Relaxed surfaces of YCoSi (P63/mmc)

Miller indices refer to the conventional cell with roughly a = 4.0 Å, c = 7.6 Å. A slab's termination, or an adsorbate's site, needn't be the most stable one. Unless it was free, the lattice is the bulk crystal's, which may come from another functional.

A (0001) slab (4 Co, 4 Si and 4 Y atoms, net moment 0.8 μB), relaxed in r2SCAN with the first 6 atoms held:
12
Lattice="3.8906 0 0 -1.9453 3.3694 0 0 0 29.6359" pbc="T T F"
Y 0 0 11.746
Co 1.945 1.123 13.794
Si 0 2.246 13.794
Y 0 0 15.842
Si 1.945 1.123 17.89
Co 0 2.246 17.89
Y 0 0 7.883
Co 0 2.246 9.47
Si 1.945 1.123 9.724
Y 0 0 19.972
Si 0 2.246 21.871
Co 1.945 1.123 22.031
